Relaxed structures from a DFT study of an adatom of Ti on free-standing monolayer WS2 (2H) under 4% biaxial tension

They can include metastable forms and reference structures, such as a clean host or a free molecule. Learned potentials proposed many of the starting structures, and made any amorphous part.

A slab (S72TiW36, charge +1, net moment 3 μB), relaxed in HSE06:
109
Lattice="19.7116 0 0 -9.8558 17.0708 0 0 0 19" pbc="T T F"
S 3.301 1.906 7.242
S 6.575 1.9 7.235
S 9.855 1.899 7.228
S 13.136 1.899 7.235
S 16.41 1.906 7.242
S -1.65 4.743 7.243
S 1.649 4.743 7.243
S 4.932 4.745 7.235
S 8.215 4.743 7.227
S 11.496 4.743 7.227
S 14.778 4.745 7.235
S -3.287 7.589 7.227
S 0 7.584 7.232
S 3.287 7.589 7.228
S 6.572 7.586 7.228
S 9.855 7.585 7.227
S 13.138 7.585 7.228
S -4.927 10.429 7.227
S -1.643 10.432 7.225
S 1.643 10.432 7.225
S 4.927 10.429 7.228
S 8.213 10.426 7.235
S 11.498 10.426 7.235
S -6.573 13.271 7.242
S -3.288 13.278 7.232
S 0 13.277 7.225
S 3.287 13.278 7.232
S 6.573 13.271 7.243
S 9.856 13.259 7.242
S -4.924 16.128 7.242
S -1.64 16.123 7.228
S 1.64 16.123 7.228
S 4.923 16.128 7.243
S 0 1.895 7.291
S -8.215 16.124 7.291
S 8.214 16.123 7.291
W 9.855 0.001 8.745
W 8.218 2.849 8.748
W 11.493 2.849 8.748
W 6.576 5.693 8.748
W 9.855 5.69 8.746
W 13.134 5.693 8.748
W -1.645 8.538 8.745
W 1.644 8.538 8.745
W 4.929 8.535 8.746
W 8.214 8.529 8.748
W 11.497 8.528 8.748
W 14.782 8.534 8.745
W -3.284 11.377 8.745
W 0 11.38 8.743
W 3.283 11.378 8.745
W -1.64 14.226 8.745
W 1.639 14.226 8.745
W -0.001 0 8.816
W 3.32 0.029 8.771
W 6.583 0 8.752
W 13.128 0 8.752
W 16.391 0.028 8.771
W 1.685 2.862 8.771
W 4.939 2.852 8.76
W 14.772 2.852 8.76
W 18.026 2.862 8.771
W -3.292 5.701 8.752
W 0 5.694 8.757
W 3.291 5.701 8.753
W -6.564 11.37 8.752
W 6.564 11.37 8.752
W 9.856 11.367 8.76
W -4.925 14.224 8.756
W 4.925 14.224 8.757
W 8.22 14.181 8.771
W 11.491 14.181 8.771
S 3.317 1.916 10.292
S 6.587 1.899 10.27
S 9.855 1.898 10.265
S 13.124 1.899 10.27
S 16.393 1.915 10.291
S -0.001 1.957 10.286
S 8.217 4.744 10.266
S 11.494 4.744 10.266
S -1.656 4.767 10.275
S 1.654 4.767 10.276
S 4.938 4.755 10.27
S 14.773 4.755 10.269
S -3.288 7.596 10.266
S 0 7.596 10.264
S 3.287 7.596 10.266
S 6.571 7.586 10.265
S 9.856 7.582 10.266
S 13.14 7.586 10.265
S -4.921 10.425 10.266
S -1.641 10.433 10.262
S 1.64 10.433 10.262
S 4.921 10.425 10.266
S 8.207 10.416 10.27
S 11.505 10.416 10.269
S 9.856 13.24 10.291
S -6.555 13.254 10.275
S -3.278 13.273 10.264
S 0 13.275 10.262
S 3.277 13.273 10.264
S 6.555 13.254 10.275
S -8.161 16.092 10.286
S -4.9 16.12 10.275
S -1.634 16.12 10.266
S 1.633 16.12 10.266
S 4.9 16.12 10.275
S 8.161 16.092 10.285
Ti 0 0 11.775

A slab (S72TiW36, charge +1, net moment 1 μB), relaxed in HSE06:
109
Lattice="19.7116 0 0 -9.8558 17.0708 0 0 0 19" pbc="T T F"
S 9.856 1.9 7.247
S 8.216 4.743 7.246
S 11.496 4.743 7.246
S -3.287 7.591 7.246
S 0 7.587 7.25
S 3.288 7.591 7.245
S 6.574 7.585 7.247
S 9.856 7.583 7.246
S 13.138 7.585 7.247
S -4.925 10.427 7.246
S -1.642 10.432 7.243
S 1.643 10.432 7.243
S 4.926 10.427 7.245
S -3.284 13.276 7.25
S 0 13.276 7.243
S 3.285 13.276 7.249
S -1.637 16.122 7.246
S 1.638 16.122 7.246
S 0.001 1.92 7.286
S 3.304 1.906 7.256
S 6.579 1.899 7.254
S 13.134 1.899 7.254
S 16.409 1.907 7.256
S -1.652 4.749 7.257
S 1.653 4.749 7.257
S 4.935 4.746 7.254
S 14.778 4.746 7.254
S 8.213 10.423 7.254
S 11.5 10.423 7.254
S -6.568 13.264 7.257
S 6.569 13.264 7.257
S 9.856 13.256 7.256
S -8.192 16.11 7.286
S -4.915 16.126 7.257
S 4.916 16.126 7.257
S 8.193 16.11 7.286
W 0.001 -0.001 8.772
W 3.326 0.025 8.782
W 6.587 -0.001 8.769
W 9.856 0.001 8.764
W 13.125 -0.001 8.769
W 16.386 0.025 8.782
W 8.22 2.85 8.766
W 11.493 2.85 8.766
W 1.686 2.867 8.782
W 4.941 2.852 8.776
W 14.771 2.852 8.776
W 18.027 2.867 8.782
W -3.292 5.704 8.769
W 0.001 5.695 8.771
W 3.293 5.704 8.769
W 6.578 5.692 8.766
W 9.856 5.69 8.765
W 13.134 5.692 8.766
W -4.929 8.534 8.764
W -1.644 8.539 8.763
W 1.645 8.539 8.762
W 4.93 8.534 8.763
W 8.215 8.527 8.766
W 11.497 8.527 8.766
W -6.562 11.366 8.769
W -3.282 11.376 8.763
W 0 11.38 8.76
W 3.283 11.376 8.763
W 6.562 11.366 8.769
W 9.856 11.365 8.776
W -4.923 14.223 8.771
W -1.638 14.225 8.763
W 1.638 14.225 8.763
W 4.924 14.222 8.771
W 8.215 14.177 8.782
W 11.497 14.178 8.782
S 0.001 1.935 10.267
S 3.317 1.914 10.301
S 6.589 1.898 10.285
S 9.856 1.898 10.282
S 13.124 1.898 10.285
S 16.396 1.914 10.301
S 8.218 4.744 10.284
S 11.495 4.744 10.284
S -1.655 4.768 10.288
S 1.656 4.768 10.288
S 4.939 4.756 10.285
S 14.773 4.756 10.285
S -3.287 7.597 10.283
S 0 7.596 10.28
S 3.288 7.597 10.283
S 6.573 7.585 10.282
S 9.856 7.581 10.284
S 13.14 7.586 10.282
S -4.919 10.424 10.283
S -1.64 10.433 10.279
S 1.641 10.433 10.279
S 4.92 10.424 10.283
S 8.207 10.415 10.285
S 11.506 10.415 10.285
S 9.856 13.242 10.301
S -6.553 13.252 10.288
S -3.277 13.272 10.28
S 0 13.274 10.279
S 3.277 13.272 10.28
S 6.554 13.252 10.288
S -8.179 16.102 10.268
S -4.898 16.119 10.288
S -1.632 16.118 10.283
S 1.633 16.118 10.283
S 4.899 16.119 10.288
S 8.179 16.102 10.267
Ti -0.001 0 11.757

A slab (S72TiW36), relaxed in HSE06:
109
Lattice="19.7116 0 0 -9.8558 17.0708 0 0 0 19" pbc="T T F"
S 9.849 1.896 7.35
S 13.131 1.905 7.347
S 16.373 1.876 7.323
S 11.489 4.741 7.344
S 14.774 4.74 7.342
S -1.608 4.808 7.34
S -3.284 7.602 7.342
S 9.849 7.583 7.343
S 13.138 7.588 7.34
S -4.925 10.434 7.34
S -1.638 10.437 7.347
S 4.924 10.426 7.35
S 8.208 10.424 7.344
S 11.498 10.429 7.34
S -6.556 13.27 7.342
S -3.279 13.279 7.347
S 0.002 13.278 7.347
S 3.284 13.273 7.347
S 6.572 13.264 7.347
S 9.85 13.27 7.342
S -8.138 16.118 7.34
S 1.639 16.123 7.347
S 4.912 16.113 7.34
S 8.169 16.086 7.323
S 6.558 1.895 7.373
S 4.911 4.732 7.384
S 8.203 4.739 7.355
S 0.008 7.588 7.372
S 3.278 7.577 7.373
S 6.563 7.579 7.355
S 1.643 10.432 7.355
S -4.922 16.129 7.372
S -1.642 16.123 7.355
S 0.046 1.923 7.497
S 3.208 1.927 7.496
S 1.631 4.659 7.496
W 17.976 2.869 8.806
W 9.83 16.978 8.806
W 9.857 0 8.869
W 13.135 0.001 8.863
W 4.946 2.845 8.916
W 8.217 2.844 8.875
W 11.49 2.847 8.866
W 14.764 2.852 8.869
W -3.294 5.704 8.852
W -0.007 5.722 8.921
W 3.295 5.706 8.916
W 6.569 5.689 8.882
W 9.852 5.69 8.864
W 13.134 5.693 8.858
W -4.93 8.54 8.858
W -1.645 8.548 8.871
W 1.641 8.548 8.885
W 4.929 8.539 8.875
W 8.212 8.532 8.864
W 11.495 8.533 8.857
W -6.567 11.376 8.858
W -3.283 11.382 8.862
W 0.002 11.386 8.868
W 3.286 11.382 8.869
W 6.568 11.372 8.866
W 9.855 11.372 8.858
W -8.205 14.211 8.852
W -4.918 14.217 8.871
W -1.637 14.224 8.868
W 1.644 14.226 8.865
W 4.926 14.219 8.863
W 8.21 14.205 8.869
W -6.546 17.048 8.921
W -3.274 17.063 8.885
W 6.548 17.058 8.852
W 1.61 2.826 9.152
S 6.602 1.888 10.408
S 9.858 1.895 10.388
S 13.126 1.899 10.382
S 16.414 1.881 10.408
S -1.672 4.737 10.375
S 8.22 4.743 10.39
S 11.495 4.746 10.381
S 4.946 4.752 10.424
S 14.775 4.759 10.374
S -3.294 7.593 10.378
S -0.012 7.629 10.412
S 3.293 7.618 10.408
S 6.575 7.592 10.39
S 9.857 7.587 10.379
S 13.137 7.59 10.374
S -4.928 10.432 10.377
S -1.645 10.442 10.385
S 1.643 10.448 10.392
S 4.928 10.434 10.388
S 8.215 10.427 10.38
S 11.499 10.427 10.374
S -6.569 13.266 10.378
S -3.277 13.269 10.385
S 0.004 13.28 10.386
S 3.286 13.278 10.383
S 6.565 13.263 10.382
S 9.867 13.26 10.374
S -8.232 16.099 10.375
S -4.897 16.09 10.412
S -1.629 16.114 10.393
S 1.644 16.122 10.383
S 4.918 16.116 10.377
S 8.193 16.119 10.408
S 3.404 1.843 10.467
S 1.655 4.871 10.467
Ti 18.859 1.404 10.822
S 0.837 2.38 11.677

A slab (S72TiW36, net moment 2 μB), relaxed in HSE06:
109
Lattice="19.7116 0 0 -9.8558 17.0708 0 0 0 19" pbc="T T F"
S 9.856 1.9 7.246
S 8.216 4.743 7.245
S 11.497 4.743 7.245
S -3.287 7.591 7.244
S 0 7.588 7.249
S 3.286 7.591 7.244
S 6.573 7.585 7.245
S 9.856 7.584 7.245
S 13.138 7.585 7.246
S -4.925 10.429 7.244
S -1.642 10.432 7.242
S 1.642 10.432 7.242
S 4.924 10.428 7.244
S -3.285 13.277 7.249
S 0 13.276 7.242
S 3.284 13.277 7.249
S -1.638 16.121 7.244
S 1.638 16.121 7.244
S 0 1.896 7.308
S 3.304 1.907 7.253
S 6.578 1.898 7.252
S 13.134 1.899 7.253
S 16.408 1.907 7.254
S -1.65 4.747 7.257
S 1.65 4.747 7.256
S 4.933 4.747 7.252
S 14.779 4.747 7.253
S 8.211 10.425 7.252
S 11.5 10.425 7.253
S -6.57 13.268 7.257
S 6.569 13.267 7.256
S 9.856 13.256 7.254
S -8.214 16.123 7.308
S -4.919 16.126 7.256
S 4.919 16.126 7.257
S 8.213 16.122 7.308
W 0 -0.001 8.833
W 3.327 0.031 8.78
W 9.856 0 8.76
W 16.384 0.031 8.78
W 8.219 2.85 8.763
W 11.493 2.85 8.763
W 1.691 2.866 8.78
W 4.94 2.851 8.772
W 14.773 2.852 8.773
W 18.022 2.865 8.78
W -3.29 5.705 8.766
W 0 5.695 8.769
W 3.29 5.705 8.765
W 6.578 5.693 8.763
W 9.856 5.69 8.762
W 13.134 5.693 8.763
W -4.928 8.535 8.761
W -1.645 8.54 8.76
W 1.644 8.54 8.76
W 4.928 8.535 8.76
W 8.214 8.528 8.763
W 11.497 8.528 8.763
W -6.561 11.369 8.766
W -3.282 11.376 8.76
W 0 11.38 8.758
W 3.282 11.376 8.76
W 6.561 11.368 8.765
W 9.855 11.367 8.773
W -4.924 14.223 8.77
W -1.638 14.225 8.76
W 1.637 14.225 8.76
W 4.923 14.223 8.769
W 8.219 14.173 8.78
W 11.492 14.174 8.78
W -3.27 17.068 8.765
W 3.27 17.068 8.766
S 3.317 1.914 10.3
S 6.587 1.898 10.28
S 9.856 1.898 10.278
S 13.125 1.898 10.28
S 16.396 1.914 10.3
S 0.001 1.967 10.29
S 8.217 4.744 10.279
S 11.495 4.744 10.279
S -1.655 4.767 10.285
S 1.656 4.767 10.285
S 4.937 4.756 10.28
S 14.774 4.756 10.28
S -3.287 7.597 10.279
S 0 7.597 10.276
S 3.287 7.597 10.279
S 6.571 7.586 10.277
S 9.856 7.583 10.279
S 13.14 7.586 10.278
S -4.92 10.426 10.279
S -1.641 10.433 10.276
S 1.64 10.433 10.276
S 4.92 10.425 10.279
S 8.206 10.417 10.28
S 11.505 10.417 10.28
S 9.855 13.242 10.3
S -6.555 13.254 10.285
S -3.277 13.273 10.276
S 0 13.275 10.276
S 3.276 13.272 10.276
S 6.554 13.253 10.285
S -8.152 16.087 10.29
S -4.9 16.121 10.285
S -1.633 16.119 10.279
S 1.633 16.118 10.279
S 4.899 16.12 10.285
S 8.152 16.087 10.288
Ti 19.709 0 11.758

A slab (S72TiW36, net moment 4 μB), relaxed in HSE06:
109
Lattice="19.7116 0 0 -9.8558 17.0708 0 0 0 19" pbc="T T F"
S 6.577 1.9 7.25
S 9.856 1.898 7.244
S 13.135 1.9 7.25
S 8.217 4.743 7.245
S 11.496 4.743 7.245
S 14.778 4.745 7.25
S -3.287 7.59 7.244
S 0.001 7.587 7.246
S 3.288 7.59 7.244
S 6.573 7.586 7.244
S 9.856 7.583 7.245
S 13.14 7.586 7.244
S -4.925 10.428 7.244
S -1.641 10.432 7.241
S 1.642 10.432 7.242
S 4.927 10.428 7.244
S -3.284 13.276 7.246
S 0.001 13.276 7.241
S 3.285 13.276 7.246
S -1.638 16.122 7.244
S 1.639 16.122 7.244
S 0.001 1.896 7.3
S 3.304 1.907 7.255
S 16.409 1.907 7.255
S -1.648 4.748 7.256
S 1.65 4.748 7.256
S 4.935 4.745 7.25
S 8.214 10.424 7.25
S 11.499 10.424 7.25
S -6.568 13.268 7.256
S 6.569 13.268 7.256
S 9.856 13.255 7.255
S -8.213 16.122 7.299
S -4.919 16.124 7.255
S 4.92 16.124 7.256
S 8.214 16.122 7.299
W 0.001 0 8.821
W 3.324 0.026 8.777
W 6.584 0.001 8.764
W 9.856 0.001 8.759
W 13.128 0.001 8.764
W 16.389 0.026 8.778
W 8.22 2.848 8.762
W 11.493 2.848 8.762
W 1.685 2.864 8.778
W 4.942 2.853 8.771
W 14.77 2.853 8.771
W 18.028 2.864 8.778
W -3.292 5.701 8.764
W 0.001 5.698 8.767
W 3.293 5.701 8.764
W 6.577 5.693 8.762
W 9.856 5.69 8.761
W 13.136 5.693 8.762
W -4.928 8.534 8.759
W -1.642 8.539 8.758
W 1.644 8.539 8.759
W 4.93 8.534 8.759
W 8.214 8.528 8.762
W 11.499 8.528 8.762
W -6.564 11.368 8.764
W -3.282 11.378 8.758
W 0.001 11.38 8.757
W 3.283 11.378 8.759
W 6.565 11.368 8.764
W 9.856 11.364 8.771
W -4.92 14.221 8.767
W -1.639 14.224 8.758
W 1.64 14.224 8.758
W 4.921 14.221 8.767
W 8.218 14.179 8.778
W 11.495 14.179 8.778
S 3.316 1.914 10.295
S 6.587 1.899 10.28
S 9.856 1.896 10.276
S 13.126 1.899 10.28
S 16.396 1.914 10.295
S 0 1.959 10.286
S 8.218 4.744 10.277
S 11.495 4.744 10.277
S -1.653 4.768 10.282
S 1.654 4.767 10.282
S 4.939 4.753 10.28
S 14.774 4.753 10.28
S -3.287 7.596 10.276
S 0.001 7.596 10.275
S 3.288 7.596 10.276
S 6.571 7.587 10.276
S 9.856 7.582 10.277
S 13.142 7.587 10.276
S -4.921 10.425 10.276
S -1.64 10.433 10.273
S 1.641 10.433 10.273
S 4.922 10.425 10.276
S 8.208 10.417 10.28
S 11.504 10.417 10.28
S 9.856 13.242 10.295
S -6.553 13.254 10.282
S -3.276 13.272 10.275
S 0.001 13.274 10.273
S 3.277 13.272 10.275
S 6.554 13.254 10.282
S -8.158 16.09 10.286
S -4.899 16.118 10.282
S -1.633 16.119 10.276
S 1.634 16.119 10.276
S 4.901 16.118 10.282
S 8.159 16.091 10.286
Ti 0.001 -0.001 11.759

A slab (S72TiW36, charge -1, net moment 1 μB), relaxed in r2SCAN+rVV10:
109
Lattice="19.7807 0 0 -9.8903 17.1306 0 0 0 19" pbc="T T F"
S 9.882 1.902 7.336
S 13.174 1.91 7.33
S 16.432 1.881 7.305
S -1.616 4.826 7.318
S 8.231 4.755 7.342
S 11.529 4.759 7.33
S 14.827 4.756 7.325
S -3.296 7.63 7.327
S 6.585 7.605 7.342
S 9.883 7.609 7.329
S 13.184 7.614 7.325
S -4.943 10.469 7.326
S -1.644 10.472 7.332
S 1.648 10.467 7.341
S 4.94 10.461 7.336
S 8.238 10.46 7.33
S 11.538 10.465 7.325
S -6.579 13.316 7.327
S -3.291 13.325 7.332
S 0 13.324 7.334
S 3.294 13.318 7.332
S 6.593 13.309 7.33
S 9.884 13.316 7.325
S 8.197 16.144 7.305
S -8.166 16.173 7.318
S -1.649 16.179 7.341
S 1.642 16.179 7.332
S 4.925 16.167 7.324
S 6.58 1.901 7.358
S 4.927 4.747 7.37
S 0.008 7.615 7.357
S 3.288 7.602 7.358
S -4.939 16.185 7.357
S 0.042 1.927 7.471
S 3.218 1.934 7.48
S 1.636 4.674 7.48
W 13.178 0.002 8.849
W 18.044 2.882 8.785
W -3.302 5.723 8.837
W 13.181 5.712 8.846
W -4.948 8.569 8.846
W 11.535 8.563 8.845
W -6.591 11.416 8.846
W -3.295 11.421 8.85
W 9.889 11.413 8.845
W -8.233 14.264 8.837
W 4.943 14.266 8.849
W 9.87 17.04 8.785
W 6.569 17.116 8.834
W 4.965 2.856 8.903
W 8.243 2.853 8.863
W 11.531 2.856 8.853
W 14.815 2.859 8.851
W -0.01 5.74 8.905
W 3.307 5.726 8.903
W 6.59 5.708 8.87
W 9.885 5.71 8.853
W -1.652 8.578 8.858
W 1.647 8.577 8.873
W 4.944 8.567 8.863
W 8.239 8.561 8.853
W 0 11.424 8.856
W 3.295 11.421 8.856
W 6.591 11.412 8.853
W -4.936 14.266 8.858
W -1.645 14.273 8.856
W 1.648 14.275 8.853
W 8.236 14.255 8.851
W -6.572 17.106 8.905
W -3.287 17.123 8.873
W 0 17.129 8.856
W 1.6 2.827 9.14
S 6.623 1.894 10.399
S 9.892 1.901 10.377
S 13.174 1.905 10.37
S 16.475 1.886 10.393
S -1.672 4.749 10.361
S 4.96 4.767 10.415
S 8.248 4.759 10.381
S 11.536 4.763 10.37
S 14.829 4.771 10.361
S -3.305 7.618 10.368
S 3.303 7.643 10.399
S 6.597 7.618 10.381
S 9.89 7.613 10.37
S 13.184 7.615 10.364
S -0.014 7.653 10.401
S -4.947 10.468 10.368
S -1.652 10.478 10.376
S 1.647 10.484 10.383
S 4.945 10.47 10.377
S 8.245 10.464 10.37
S 11.539 10.464 10.364
S -6.594 13.314 10.368
S -3.291 13.316 10.376
S 0.003 13.325 10.375
S 3.297 13.324 10.373
S 6.589 13.31 10.37
S 9.898 13.311 10.361
S -4.917 16.147 10.401
S -8.261 16.162 10.361
S -1.636 16.17 10.383
S 1.649 16.178 10.373
S 4.933 16.171 10.363
S 8.223 16.179 10.393
S 3.409 1.85 10.454
S 1.659 4.882 10.454
Ti 18.921 1.407 10.794
S 0.825 2.38 11.695

A slab (S72TiW36, charge -1, net moment 1 μB), relaxed in r2SCAN+rVV10:
109
Lattice="19.7807 0 0 -9.8903 17.1306 0 0 0 19" pbc="T T F"
S 9.87 1.899 7.444
S 13.146 1.908 7.436
S 16.365 1.877 7.404
S 8.218 4.75 7.449
S 11.512 4.755 7.427
S 14.807 4.78 7.42
S -1.623 4.947 7.372
S 6.575 7.596 7.449
S 9.871 7.602 7.425
S 13.174 7.619 7.408
S -3.302 7.698 7.392
S 8.226 10.446 7.427
S -4.926 10.479 7.403
S -1.628 10.491 7.424
S 1.654 10.472 7.447
S 4.933 10.452 7.444
S 11.538 10.453 7.408
S -6.522 13.276 7.392
S -3.266 13.329 7.424
S 0.01 13.329 7.437
S 3.289 13.313 7.441
S 6.578 13.286 7.437
S 9.895 13.288 7.42
S -8.064 16.105 7.373
S 8.161 16.089 7.405
S -1.642 16.18 7.447
S 1.636 16.176 7.44
S 4.901 16.152 7.433
S 6.577 1.897 7.473
S 4.916 4.74 7.499
S 0.022 7.636 7.473
S 3.284 7.601 7.473
S -4.914 16.185 7.473
S 3.215 1.929 7.622
S 1.631 4.673 7.621
S -0.067 1.864 8.005
W 17.798 3.12 8.874
W 13.162 5.723 8.935
W -3.324 5.827 8.914
W -4.952 8.593 8.926
W 11.532 8.56 8.932
W -6.572 11.399 8.926
W -3.282 11.428 8.941
W 9.89 11.391 8.935
W -8.154 14.192 8.914
W 9.955 16.708 8.875
W 4.97 2.839 9.034
W 8.239 2.852 8.977
W 11.512 2.858 8.96
W 14.783 2.86 8.955
W 3.296 5.739 9.034
W 6.589 5.707 8.985
W 9.877 5.707 8.954
W -0.02 5.773 9.029
W -1.657 8.609 8.954
W 1.652 8.595 8.989
W 4.942 8.563 8.976
W 8.233 8.554 8.954
W 0.008 11.433 8.962
W 3.294 11.419 8.969
W 6.584 11.395 8.96
W -4.911 14.245 8.955
W 8.221 14.227 8.955
W -1.633 14.274 8.962
W 1.647 14.274 8.964
W 4.931 14.256 8.962
W -6.547 17.08 9.029
W -3.269 17.118 8.99
W -0.002 17.127 8.969
W 3.273 17.126 8.962
W 6.516 17.086 8.964
W 1.719 2.895 9.335
Ti 18.926 1.409 10.404
S 14.816 4.806 10.443
S 9.922 13.282 10.443
S 6.637 1.887 10.523
S 9.887 1.902 10.491
S 13.153 1.91 10.482
S 16.433 1.881 10.511
S 4.966 4.769 10.536
S 8.247 4.76 10.494
S 11.529 4.769 10.472
S -1.751 4.875 10.487
S 6.598 7.616 10.494
S 9.891 7.613 10.467
S 13.179 7.626 10.451
S -3.325 7.679 10.465
S -0.022 7.687 10.514
S 3.305 7.658 10.523
S -4.938 10.472 10.457
S -1.649 10.494 10.479
S 1.647 10.495 10.501
S 4.943 10.465 10.491
S 8.247 10.454 10.472
S 11.546 10.454 10.451
S -6.55 13.265 10.466
S -3.274 13.308 10.479
S 0.007 13.327 10.488
S 3.292 13.319 10.489
S 6.583 13.29 10.482
S -8.19 16.03 10.487
S -4.891 16.122 10.514
S 8.198 16.147 10.51
S -1.626 16.163 10.501
S 1.642 16.175 10.489
S 4.902 16.153 10.488
S 3.456 1.835 10.618
S 1.67 4.929 10.618
S 0.715 2.318 11.628

A slab (S72TiW36, charge -1, net moment 3 μB), relaxed in r2SCAN+rVV10:
109
Lattice="19.7807 0 0 -9.8903 17.1306 0 0 0 19" pbc="T T F"
S 9.873 1.901 7.431
S 13.147 1.913 7.418
S 16.365 1.87 7.376
S 8.216 4.75 7.444
S 11.511 4.758 7.42
S 14.803 4.782 7.413
S -1.65 4.973 7.356
S 6.574 7.594 7.444
S 9.87 7.6 7.421
S 13.169 7.619 7.406
S -3.312 7.708 7.391
S 8.228 10.441 7.421
S 11.536 10.448 7.406
S -4.932 10.477 7.4
S -1.631 10.499 7.412
S 1.654 10.477 7.434
S 4.934 10.451 7.432
S -6.522 13.265 7.391
S -3.263 13.324 7.412
S 0.011 13.33 7.421
S 3.289 13.311 7.421
S 6.581 13.279 7.419
S 9.894 13.279 7.414
S -8.064 16.073 7.359
S 4.891 16.144 7.405
S 8.154 16.081 7.374
S -1.638 16.179 7.434
S 1.635 16.177 7.421
S 6.58 1.897 7.464
S 4.913 4.739 7.494
S 3.284 7.604 7.464
S 0.015 7.656 7.457
S -4.904 16.171 7.457
S 3.213 1.922 7.63
S 1.623 4.677 7.629
S -0.078 1.861 8.136
W 17.801 3.134 8.833
W 9.954 16.708 8.835
W 11.516 2.858 8.948
W 14.788 2.855 8.935
W 9.875 5.705 8.949
W 13.161 5.723 8.93
W -3.331 5.833 8.908
W -4.959 8.595 8.925
W -1.661 8.622 8.944
W 8.231 8.551 8.949
W 11.528 8.557 8.931
W -6.576 11.394 8.925
W -3.283 11.429 8.933
W 0.007 11.438 8.948
W 6.584 11.394 8.948
W 9.889 11.387 8.931
W -8.156 14.184 8.908
W -4.904 14.237 8.944
W 8.218 14.227 8.937
W -1.63 14.273 8.948
W 1.649 14.275 8.945
W 4.931 14.253 8.939
W 3.274 17.128 8.938
W 6.515 17.075 8.924
W 4.979 2.839 9.027
W 8.242 2.848 8.966
W 3.3 5.747 9.027
W 6.584 5.703 8.98
W -0.044 5.795 9.008
W 1.652 8.601 8.975
W 4.939 8.567 8.966
W 3.296 11.422 8.953
W -6.544 17.051 9.008
W -3.265 17.115 8.975
W 0.002 17.128 8.953
W 1.713 2.893 9.359
S 14.816 4.797 10.432
S 13.175 7.623 10.449
S 11.542 10.451 10.449
S 9.914 13.283 10.433
Ti 18.924 1.409 10.453
S 6.643 1.882 10.512
S 9.891 1.899 10.478
S 13.16 1.907 10.464
S 16.451 1.861 10.481
S 4.962 4.767 10.53
S 8.246 4.755 10.485
S 11.528 4.765 10.463
S -1.745 4.884 10.469
S 6.593 7.616 10.485
S 9.886 7.609 10.463
S -3.326 7.687 10.46
S -0.026 7.702 10.496
S 3.303 7.666 10.512
S -4.939 10.473 10.453
S -1.648 10.503 10.469
S 1.648 10.501 10.484
S 4.941 10.469 10.479
S 8.243 10.452 10.464
S -6.548 13.263 10.459
S -3.268 13.308 10.469
S 0.012 13.331 10.472
S 3.294 13.322 10.469
S 6.582 13.292 10.465
S -8.187 16.034 10.467
S -4.884 16.112 10.496
S -1.62 16.163 10.484
S 1.647 16.177 10.469
S 4.903 16.152 10.456
S 8.189 16.16 10.484
S 3.466 1.806 10.598
S 1.649 4.954 10.597
S 0.739 2.332 11.644

A slab (S72TiW36, charge -1, net moment 3 μB), relaxed in HSE06:
109
Lattice="19.7116 0 0 -9.8558 17.0708 0 0 0 19" pbc="T T F"
S 9.84 1.896 7.432
S 13.105 1.908 7.421
S 16.309 1.869 7.383
S 8.187 4.733 7.445
S 11.47 4.741 7.422
S 14.75 4.767 7.418
S -1.651 4.969 7.358
S 6.55 7.567 7.445
S 9.834 7.573 7.423
S 13.123 7.594 7.407
S -3.301 7.689 7.391
S -4.913 10.443 7.4
S 1.649 10.443 7.434
S 4.918 10.416 7.433
S 8.199 10.404 7.422
S 11.496 10.411 7.407
S -1.624 10.466 7.411
S -6.493 13.216 7.391
S 6.56 13.234 7.422
S 9.86 13.232 7.418
S -3.249 13.279 7.412
S 0.014 13.286 7.421
S 3.28 13.266 7.421
S -8.03 16.005 7.361
S 8.131 16.022 7.38
S -1.631 16.124 7.434
S 1.632 16.123 7.422
S 4.878 16.091 7.406
S 6.557 1.891 7.465
S 4.894 4.722 7.495
S 0.013 7.632 7.457
S 3.273 7.578 7.465
S -4.886 16.114 7.458
S 3.199 1.916 7.632
S 1.616 4.659 7.632
S -0.082 1.853 8.121
W 17.749 3.131 8.84
W 9.928 16.655 8.841
W 9.861 -0.001 8.948
W 13.121 -0.001 8.935
W 11.476 2.848 8.945
W 14.737 2.848 8.936
W 9.84 5.686 8.945
W 13.113 5.706 8.927
W -3.324 5.822 8.905
W 8.202 8.521 8.946
W 11.487 8.528 8.928
W -4.942 8.569 8.921
W -1.654 8.598 8.94
W 9.855 11.346 8.928
W -6.55 11.353 8.921
W -3.269 11.392 8.929
W 0.009 11.401 8.943
W 3.286 11.384 8.949
W 6.561 11.355 8.945
W -8.123 14.127 8.905
W -4.883 14.187 8.94
W -1.621 14.224 8.943
W 1.646 14.228 8.941
W 4.915 14.205 8.935
W 8.191 14.177 8.937
W 6.499 17.018 8.92
W 4.961 2.829 9.024
W 8.214 2.837 8.962
W 3.288 5.728 9.023
W 6.56 5.683 8.976
W -0.047 5.779 9.003
W 4.921 8.538 8.963
W 1.646 8.572 8.97
W -6.521 16.987 9.003
W -3.253 17.056 8.97
W 1.701 2.88 9.352
S 14.764 4.786 10.424
S 13.129 7.598 10.44
S -4.919 10.439 10.445
S 11.503 10.415 10.44
S 9.884 13.234 10.425
S 4.89 16.098 10.447
Ti 18.869 1.411 10.455
S 6.619 1.874 10.503
S 9.857 1.892 10.47
S 13.114 1.901 10.457
S 16.395 1.855 10.472
S 8.216 4.738 10.476
S 11.487 4.75 10.455
S 4.943 4.75 10.521
S -1.747 4.886 10.463
S 3.29 7.64 10.503
S 6.569 7.589 10.476
S 9.851 7.583 10.455
S -3.315 7.669 10.451
S -0.026 7.678 10.487
S 4.924 10.433 10.47
S 8.214 10.415 10.456
S -1.64 10.47 10.46
S 1.644 10.467 10.475
S -6.518 13.213 10.451
S 6.558 13.246 10.458
S -3.253 13.263 10.46
S 0.014 13.286 10.463
S 3.284 13.277 10.461
S -8.148 15.964 10.461
S -4.865 16.056 10.487
S -1.613 16.107 10.474
S 1.644 16.122 10.46
S 8.162 16.103 10.476
S 3.452 1.796 10.587
S 1.638 4.938 10.587
S 0.743 2.327 11.642
